Relaxed point defects in Al2CO (R-3m)

Each is one defect in a periodic cell, named by the atoms that it adds and removes. Nearby atoms may have rearranged, and its site needn't be the most stable one. Unless it was free, the lattice is the bulk crystal's, which may come from another functional.

One interstitial Mg atom (Al48C24MgO24, charge +2), relaxed in HSE06:
97
Lattice="-9.1875 -5.3044 0 -9.1875 5.3044 0 3.0625 -3.5363 -9.7519" pbc="T T T"
Al -10.664 -6.19 -9.711
Al -7.631 -6.178 -9.742
Al -4.578 -6.244 -9.703
Al -12.251 -3.574 -9.741
Al -9.191 -3.54 -9.738
Al -6.17 -3.491 -9.704
Al 0.045 -3.511 -9.707
Al -10.735 -0.942 -9.712
Al -7.685 -0.874 -9.74
Al -4.656 -0.874 -9.698
Al -6.125 1.76 -9.724
O -3.062 -5.53 -8.752
O -9.161 -5.291 -8.822
O -6.11 -5.285 -8.825
O -13.791 -2.69 -8.808
O -10.719 -2.696 -8.824
O 1.572 -2.656 -8.807
O -7.696 -2.635 -8.809
O -1.33 -2.559 -8.76
O -9.205 -0.002 -8.814
O -6.155 0.02 -8.796
O -3.067 -0.044 -8.815
O -4.804 -2.531 -8.738
Mg -3.077 -3.53 -8.585
Al -6.133 -5.295 -6.952
Al -10.725 -2.675 -6.951
Al -3.065 -5.436 -6.873
Al -9.178 -5.295 -6.946
Al -13.794 -2.663 -6.931
Al -7.676 -2.651 -6.93
Al 1.551 -2.656 -6.93
Al -4.713 -2.582 -6.859
Al -1.397 -2.593 -6.891
Al -9.185 -0.013 -6.934
Al -6.134 0.01 -6.902
Al -3.063 -0.007 -6.938
C -3.056 -3.525 -6.423
C -7.657 -6.187 -6.165
C -12.251 -3.538 -6.164
C -9.196 -3.54 -6.151
C -6.164 -3.552 -6.113
C -13.816 -0.897 -6.129
C -10.697 -0.914 -6.126
C -7.651 -0.885 -6.102
C -1.52 -0.857 -6.131
C -4.604 -0.848 -6.064
C -9.156 1.749 -6.123
C -6.125 1.762 -6.088
Al -4.64 -4.469 -4.852
Al -10.697 -4.429 -4.865
Al -7.673 -4.435 -4.862
Al -9.241 -1.815 -4.899
Al -6.173 -1.831 -4.852
Al -3.006 -1.773 -4.915
Al -15.32 -1.72 -4.905
Al -10.695 0.855 -4.859
Al -7.724 0.92 -4.888
Al -4.513 0.928 -4.898
Al -12.238 -1.805 -4.833
Al 0.03 -1.736 -4.837
C -9.182 -5.316 -3.562
C -6.125 -5.33 -3.564
C -13.739 -2.654 -3.596
C -10.709 -2.658 -3.561
C -7.66 -2.696 -3.59
C -4.595 -2.708 -3.65
C -1.55 -2.659 -3.612
C -12.253 -0.006 -3.614
C -9.223 0.017 -3.6
C -3.027 0.01 -3.61
C -7.688 2.664 -3.595
C -6.132 -0.025 -3.26
Al -7.815 -0.971 -2.867
Al -4.45 -0.983 -2.905
Al -6.123 1.915 -2.887
Al -9.191 -3.556 -2.775
Al -6.125 -3.565 -2.786
Al -12.227 -3.548 -2.773
Al -16.844 -0.884 -2.77
Al -13.77 -0.891 -2.789
Al -10.733 -0.884 -2.788
Al -1.524 -0.894 -2.791
Al -12.252 1.749 -2.807
Al -9.211 1.776 -2.788
Al -6.114 -0.021 -1.378
O -6.126 -3.575 -0.922
O -12.208 -3.532 -0.914
O -9.168 -3.534 -0.896
O -16.848 -0.91 -0.892
O -13.776 -0.915 -0.908
O -10.712 -0.862 -0.908
O -7.653 -0.878 -0.905
O -4.586 -0.907 -0.929
O -1.543 -0.884 -0.906
O -6.119 1.743 -0.914
O -12.274 1.766 -0.917
O -9.228 1.792 -0.921

One interstitial Mg atom (Al48C24MgO24, charge +1, atomic moments summing to 0.5 μB), relaxed in HSE06:
97
Lattice="-9.1875 -5.3044 0 -9.1875 5.3044 0 3.0625 -3.5363 -9.7519" pbc="T T T"
Al -10.664 -6.19 -9.723
Al -7.641 -6.202 -9.727
Al -4.58 -6.211 -9.737
Al -6.116 -3.581 -9.72
Al -3.045 -3.585 -9.728
Al -12.204 -3.529 -9.726
Al -9.163 -3.539 -9.738
Al 0.006 -3.539 -9.735
Al 3.045 -3.522 -9.717
Al -10.706 -0.891 -9.741
Al -7.68 -0.869 -9.721
O -9.135 -5.323 -8.805
O -6.129 -5.34 -8.806
O -3.041 -5.344 -8.824
O -13.771 -2.655 -8.788
O -7.665 -2.661 -8.8
O -1.495 -2.682 -8.789
O -10.689 -2.639 -8.821
O 1.529 -2.635 -8.792
O -9.206 0.004 -8.807
O -11.993 -5.185 -8.747
O -4.58 -2.934 -8.74
O -6.35 0.139 -8.729
Mg -4.584 -0.888 -8.571
Al -3.051 -5.325 -6.953
Al -9.157 -5.314 -6.932
Al -6.124 -5.314 -6.933
Al -4.582 -2.797 -6.88
Al -13.767 -2.655 -6.928
Al -7.656 -2.652 -6.945
Al -1.506 -2.674 -6.927
Al -10.699 -2.648 -6.949
Al 1.543 -2.649 -6.899
Al -9.187 -0.004 -6.931
Al -6.232 0.069 -6.865
Al -2.91 0.062 -6.893
C -4.571 -0.879 -6.422
C -9.18 -3.541 -6.161
C -13.768 -0.88 -6.163
C -10.712 -0.89 -6.155
C -7.641 -6.201 -6.085
C -6.148 -3.552 -6.124
C -3.024 -3.569 -6.122
C -12.226 -3.511 -6.124
C -7.678 -0.906 -6.113
C -1.485 -0.909 -6.123
C -9.159 1.761 -6.091
C -6.12 1.801 -6.052
Al -7.648 -4.386 -4.894
Al -12.215 -1.78 -4.862
Al -9.19 -1.782 -4.861
Al -6.154 -1.815 -4.855
Al -3.021 -1.801 -4.863
Al -15.21 -1.722 -4.887
Al -0.059 -1.73 -4.878
Al -10.75 0.838 -4.889
Al -4.53 0.883 -4.9
Al -4.569 -4.461 -4.832
Al -10.67 -4.392 -4.836
Al -7.686 0.809 -4.842
C -6.11 -0.055 -3.651
C -9.201 -5.297 -3.602
C -6.07 -5.312 -3.602
C -10.698 -2.666 -3.562
C -7.641 -2.682 -3.564
C -4.581 -2.661 -3.614
C -13.732 -2.645 -3.614
C -1.548 -2.639 -3.608
C -12.224 -0.009 -3.559
C -9.176 -0.046 -3.598
C -3.066 -0.01 -3.609
C -7.647 2.625 -3.141
Al -5.966 1.669 -2.86
Al -12.229 -3.548 -2.788
Al -9.172 -3.541 -2.769
Al -6.099 -3.548 -2.788
Al -13.745 -0.899 -2.774
Al -10.706 -0.907 -2.772
Al -7.641 -0.915 -2.789
Al -4.581 -0.907 -2.805
Al -1.536 -0.881 -2.79
Al -16.826 -0.74 -2.847
Al -9.33 1.678 -2.833
Al -12.247 1.766 -2.787
Al -7.637 2.634 -1.214
O -16.828 -0.688 -0.972
O -5.921 1.641 -0.979
O -9.362 1.663 -0.963
O -12.219 -3.547 -0.907
O -9.183 -3.54 -0.894
O -6.097 -3.545 -0.91
O -13.723 -0.883 -0.923
O -10.702 -0.906 -0.898
O -7.642 -0.929 -0.933
O -4.582 -0.911 -0.918
O -1.554 -0.864 -0.93
O -12.254 1.78 -0.91

One interstitial Mg atom (Al48C24MgO24), relaxed in HSE06:
97
Lattice="-9.1875 -5.3044 0 -9.1875 5.3044 0 3.0625 -3.5363 -9.7519" pbc="T T T"
Al -10.707 -6.15 -9.745
Al -7.656 -6.182 -9.738
Al -4.616 -6.218 -9.724
Al -12.252 -3.532 -9.733
Al -9.186 -3.528 -9.745
Al -6.159 -3.521 -9.733
Al 0.034 -3.535 -9.739
Al -10.702 -0.919 -9.732
Al -7.656 -0.878 -9.737
Al -4.605 -0.839 -9.734
Al -6.129 1.771 -9.73
O -9.177 -5.272 -8.82
O -6.175 -5.314 -8.78
O -13.81 -2.661 -8.8
O -10.705 -2.666 -8.819
O 1.566 -2.663 -8.803
O -7.687 -2.642 -8.806
O -9.143 -0.029 -8.773
O -6.138 0.036 -8.792
O -3.069 0.071 -8.755
O -3.065 -5.622 -8.722
O -4.878 -2.467 -8.712
O -1.241 -2.482 -8.73
Mg -3.064 -3.487 -8.613
Al -9.188 -5.289 -6.953
Al -10.725 -2.652 -6.955
Al -3.066 -5.429 -6.891
Al -6.146 -5.297 -6.938
Al 1.543 -2.651 -6.936
Al -13.796 -2.64 -6.933
Al -7.667 -2.648 -6.936
Al -4.72 -2.568 -6.873
Al -1.388 -2.573 -6.901
Al -9.172 -0.009 -6.925
Al -6.126 0.016 -6.906
Al -3.065 0.023 -6.919
C -3.053 -3.51 -6.438
C -7.67 -6.185 -6.157
C -12.252 -3.509 -6.156
C -9.198 -3.529 -6.161
C -6.162 -3.55 -6.113
C -13.819 -0.882 -6.117
C -10.695 -0.899 -6.121
C -7.639 -0.882 -6.094
C -1.525 -0.843 -6.121
C -9.157 1.755 -6.122
C -6.125 1.77 -6.09
C -4.604 -0.836 -6.049
Al -4.642 -4.458 -4.854
Al -10.699 -4.419 -4.861
Al -7.676 -4.424 -4.86
Al -9.236 -1.805 -4.893
Al -3.014 -1.762 -4.912
Al -15.319 -1.733 -4.879
Al -10.69 0.862 -4.866
Al -7.727 0.937 -4.877
Al -4.51 0.948 -4.883
Al -12.244 -1.793 -4.834
Al -6.169 -1.83 -4.845
Al 0.035 -1.729 -4.835
C -4.593 -2.702 -3.665
C -9.182 -5.309 -3.563
C -6.127 -5.324 -3.56
C -13.747 -2.651 -3.602
C -7.661 -2.695 -3.611
C -10.705 -2.648 -3.559
C -1.553 -2.649 -3.61
C -12.252 0.001 -3.616
C -9.222 0.028 -3.618
C -3.025 0.025 -3.624
C -7.683 2.666 -3.605
C -6.133 -0.03 -3.122
Al -4.433 -0.98 -2.861
Al -6.125 -3.555 -2.792
Al -12.231 -3.538 -2.778
Al -9.19 -3.549 -2.768
Al -7.831 -0.974 -2.834
Al -16.844 -0.88 -2.761
Al -13.772 -0.885 -2.78
Al -10.729 -0.873 -2.785
Al -1.527 -0.883 -2.786
Al -12.253 1.755 -2.802
Al -9.208 1.782 -2.793
Al -6.124 1.922 -2.797
Al -6.119 -0.113 -1.182
O -8.008 -1.093 -1.014
O -4.242 -1.113 -1.033
O -6.127 2.256 -1.008
O -9.208 -3.57 -0.898
O -6.126 -3.572 -0.941
O -12.201 -3.518 -0.934
O -10.76 -0.863 -0.912
O -1.493 -0.883 -0.91
O -16.877 -0.83 -0.893
O -13.746 -0.835 -0.909
O -12.23 1.728 -0.919
O -9.231 1.803 -0.94
